Relaxed surfaces of NaNbO2 (P63/mmc)

Miller indices refer to the conventional cell with roughly a = 2.9 Å, c = 11.6 Å. A slab's termination, or an adsorbate's site, needn't be the most stable one. Unless it was free, the lattice is the bulk crystal's, which may come from another functional.

A (0001) slab (4 Na, 4 Nb and 8 O atoms), relaxed in r2SCAN+rVV10:
16
Lattice="2.9504 0 0 0 5.1102 0 0 0 26.2715" pbc="T T F"
Na 0 0.017 7.544
O 0 1.686 9.032
O 1.475 4.278 8.99
Nb 1.475 0.862 10.288
Nb 0 3.401 10.255
O 0 1.711 11.582
O 1.475 4.251 11.564
Na 1.475 2.563 13.141
Na 0 5.102 13.131
O 1.475 0.845 14.689
O 0 3.414 14.707
Nb 0 1.693 15.983
Nb 1.475 4.265 16.016
O 1.475 0.87 17.239
O 0 3.387 17.282
Na 1.475 2.538 18.727

A (0001) slab (2 Na, 2 Nb and 4 O atoms), relaxed in r2SCAN+rVV10 with the first 4 atoms held:
8
Lattice="2.9504 0 0 -1.4752 2.5551 0 0 0 24.7116" pbc="T T F"
Nb 1.475 0.852 10.273
O 0 1.703 11.576
Na 0 0 13.136
O 1.475 0.852 14.696
Na 0 0 7.403
O 0 1.703 8.959
Nb 0 1.703 16.019
O 1.475 0.852 17.155
